Lu2InGaC2O2 (P3m1)

Lu2InGaC2O2 was modelled from YAlCO (P63mc; itself a constructed crystal) by replacing Al by Ga, then making a 1 + 1 superlattice of Ga and In (0001) planes (on the ordered crystal's own axes), then replacing Y by Lu.

How was it computed?
VASP relaxed the cell in PBEsol, with PBE PAW potentials (C, O, Ga_d, In_d, Lu), a 520 eV cutoff, Gaussian smearing of 0.02 eV, at least 30 steps in each loop of a response to a field. That geometry also served for the hybrid HSE06 (VASP). A copy was also relaxed with the machine-learned potential SevenNet-0+D3(BJ).

Computing times, on virtual CPUs of a shared AMD EPYC server
Method | k-points | One run
PBEsol (VASP) | 8×8×2 | 90 s on 1 CPU
r2SCAN (VASP) | 8×8×2 | 3.4 min on 1 CPU
HLE17 (VASP) | 8×8×2 | 29 min on 1 CPU
DD-r2SCANH (VASP) | 5×5×1 | 5.3 min on 6 CPUs
HSE06 (VASP) | 5×5×1 | 5.6 min on 6 CPUs
SevenNet-0+D3(BJ) | n/a | under 1 s on 1 CPU
One run is the wall time to compute the 8-atom cell from scratch, at fixed geometry with those k-points, plus any analysis of its bands, orbitals and charges, which differs between methods. One run of DD-r2SCANH (VASP) leaves out the run for its permittivity.

The formation energy's elemental references include diamond-cubic C.

Where are the atoms?
The crystal is trigonal (P3m1). Its primitive cell in JSON:
{"lattice_angstrom": [[3.4523, 0.0, 0.0], [-1.7261, 2.9898, 0.0], [0.0, 0.0, 10.7497]], "species": ["C", "C", "O", "O", "In", "Ga", "Lu", "Lu"], "fractional": [[0.3333, 0.6667, 0.6505], [0.6667, 0.3333, 0.1234], [0.0, 0.0, 0.4155], [0.0, 0.0, 0.8951], [0.0, 0.0, 0.2148], [0.0, 0.0, 0.7169], [0.3333, 0.6667, 0.9904], [0.6667, 0.3333, 0.5128]]}

What does the calculation predict?
Band gap (eV): PBEsol gives 1.07, HSE06 gives 2.08
Formation energy (eV/atom): PBEsol gives −1.263, SevenNet-0+D3(BJ) gives −1.330
Volume per atom (Å³): PBEsol gives 13.87, SevenNet-0+D3(BJ) gives 14.02
Bulk modulus (GPa): PBEsol gives 151, SevenNet-0+D3(BJ) gives 152

In PBEsol the gap is direct.

What is known of its stability?
At 0 K, PBEsol finds no imaginary vibration at the zone centre.